Relaxed structures: MoIr8

The outermost plane of Ir on both faces of a (100) film of MoIr8 was replaced by Co, Pd or Pt. The film has 18 atoms in its cell. They relaxed, at the in-plane lattice that an earlier step gave it.

A (100) film of MoIr8, about 8 Å thick ({110} on the underlying cubic axes), relaxed in PBEsol:
18
Lattice="8.1467 0 0 0 3.8343 0 0 0 19.814" pbc="T T F"
Ir 0 0 6.649
Ir 2.744 0 6.62
Ir 5.403 0 6.62
Ir 1.367 1.917 7.889
Mo 4.073 1.917 7.87
Ir 6.78 1.917 7.889
Ir 0 0 9.235
Ir 2.75 0 9.189
Ir 5.397 0 9.189
Ir 1.324 1.917 10.625
Ir 4.073 1.917 10.579
Ir 6.823 1.917 10.625
Mo 0 0 11.944
Ir 2.706 0 11.924
Ir 5.44 0 11.924
Ir 1.33 1.917 13.194
Ir 4.073 1.917 13.165
Ir 6.817 1.917 13.194

A (100) film of MoIr8, about 8 Å thick ({110} on the underlying cubic axes), relaxed in r2SCAN:
18
Lattice="8.1467 0 0 0 3.8343 0 0 0 19.814" pbc="T T F"
Ir 0 0 6.631
Ir 2.742 0 6.596
Ir 5.404 0 6.596
Ir 1.37 1.917 7.883
Mo 4.073 1.917 7.859
Ir 6.777 1.917 7.883
Ir 0 0 9.225
Ir 2.752 0 9.171
Ir 5.395 0 9.171
Ir 1.322 1.917 10.643
Ir 4.073 1.917 10.589
Ir 6.825 1.917 10.643
Ir 2.704 0 11.931
Ir 5.443 0 11.931
Mo 0 0 11.955
Ir 1.331 1.917 13.218
Ir 4.073 1.917 13.183
Ir 6.816 1.917 13.218

A (100) film of MoIr8, about 8 Å thick ({110} on the underlying cubic axes), with Co for the outermost Ir, spin-polarized, relaxed in PBEsol:
18
Lattice="8.1467 0 0 0 3.8343 0 0 0 19.5741" pbc="T T F"
Co 2.654 0 6.649
Co 5.493 0 6.649
Co 0 0 6.671
Ir 1.355 1.917 7.714
Ir 6.792 1.917 7.714
Mo 4.073 1.917 7.774
Ir 0 0 9.144
Ir 2.747 0 9.08
Ir 5.4 0 9.08
Ir 4.073 1.917 10.43
Ir 1.326 1.917 10.494
Ir 6.82 1.917 10.494
Mo 0 0 11.8
Ir 2.718 0 11.86
Ir 5.428 0 11.86
Co 1.42 1.917 12.925
Co 4.073 1.917 12.903
Co 6.727 1.917 12.925

A (100) film of MoIr8, about 8 Å thick ({110} on the underlying cubic axes), with Co for the outermost Ir, spin-polarized, relaxed in r2SCAN:
18
Lattice="8.1467 0 0 0 3.8343 0 0 0 19.5741" pbc="T T F"
Co 0 0 6.635
Co 2.671 0 6.575
Co 5.475 0 6.575
Ir 1.355 1.917 7.706
Ir 6.792 1.917 7.706
Mo 4.073 1.917 7.784
Ir 0 0 9.148
Ir 2.748 0 9.062
Ir 5.399 0 9.062
Ir 4.073 1.917 10.426
Ir 1.326 1.917 10.513
Ir 6.821 1.917 10.513
Mo 0 0 11.79
Ir 2.718 0 11.868
Ir 5.428 0 11.868
Co 4.073 1.917 12.94
Co 1.402 1.917 12.999
Co 6.745 1.917 12.999

A (100) film of MoIr8, about 8 Å thick ({110} on the underlying cubic axes), with Pd for the outermost Ir, relaxed in PBEsol:
18
Lattice="8.1467 0 0 0 3.8343 0 0 0 19.5741" pbc="T T F"
Pd 0 0 6.448
Pd 2.713 0 6.416
Pd 5.434 0 6.416
Ir 1.369 1.917 7.828
Mo 4.073 1.917 7.843
Ir 6.777 1.917 7.828
Ir 2.754 0 9.036
Ir 5.393 0 9.036
Ir 0 0 9.119
Ir 1.32 1.917 10.538
Ir 4.073 1.917 10.455
Ir 6.827 1.917 10.538
Mo 0 0 11.731
Ir 2.704 0 11.746
Ir 5.443 0 11.746
Pd 4.073 1.917 13.126
Pd 1.36 1.917 13.158
Pd 6.786 1.917 13.158

A (100) film of MoIr8, about 8 Å thick ({110} on the underlying cubic axes), with Pd for the outermost Ir, relaxed in r2SCAN:
18
Lattice="8.1467 0 0 0 3.8343 0 0 0 19.5741" pbc="T T F"
Pd 0 0 6.409
Pd 2.714 0 6.375
Pd 5.433 0 6.375
Ir 1.369 1.917 7.815
Mo 4.073 1.917 7.847
Ir 6.777 1.917 7.815
Ir 2.755 0 9.016
Ir 5.392 0 9.016
Ir 0 0 9.112
Ir 4.073 1.917 10.462
Ir 1.318 1.917 10.558
Ir 6.828 1.917 10.558
Mo 0 0 11.727
Ir 2.704 0 11.759
Ir 5.443 0 11.759
Pd 1.359 1.917 13.199
Pd 4.073 1.917 13.165
Pd 6.787 1.917 13.199

A (100) film of MoIr8, about 8 Å thick ({110} on the underlying cubic axes), with Pt for the outermost Ir, relaxed in PBEsol:
18
Lattice="8.1467 0 0 0 3.8343 0 0 0 19.5741" pbc="T T F"
Pt 2.729 0 6.433
Pt 5.418 0 6.433
Pt 0 0 6.466
Ir 1.359 1.917 7.828
Mo 4.073 1.917 7.775
Ir 6.788 1.917 7.828
Ir 2.75 0 9.061
Ir 5.396 0 9.061
Ir 0 0 9.164
Ir 4.073 1.917 10.41
Ir 1.323 1.917 10.513
Ir 6.824 1.917 10.513
Ir 2.715 0 11.746
Ir 5.432 0 11.746
Mo 0 0 11.799
Pt 1.345 1.917 13.141
Pt 4.073 1.917 13.108
Pt 6.802 1.917 13.141

A (100) film of MoIr8, about 8 Å thick ({110} on the underlying cubic axes), with Pt for the outermost Ir, relaxed in r2SCAN:
18
Lattice="8.1467 0 0 0 3.8343 0 0 0 19.5741" pbc="T T F"
Pt 0 0 6.438
Pt 2.731 0 6.401
Pt 5.415 0 6.401
Ir 1.353 1.917 7.824
Mo 4.073 1.917 7.766
Ir 6.793 1.917 7.824
Ir 2.751 0 9.042
Ir 5.395 0 9.042
Ir 0 0 9.173
Ir 4.073 1.917 10.401
Ir 1.322 1.917 10.532
Ir 6.825 1.917 10.532
Ir 2.72 0 11.75
Ir 5.427 0 11.75
Mo 0 0 11.808
Pt 4.073 1.917 13.136
Pt 1.342 1.917 13.173
Pt 6.805 1.917 13.173
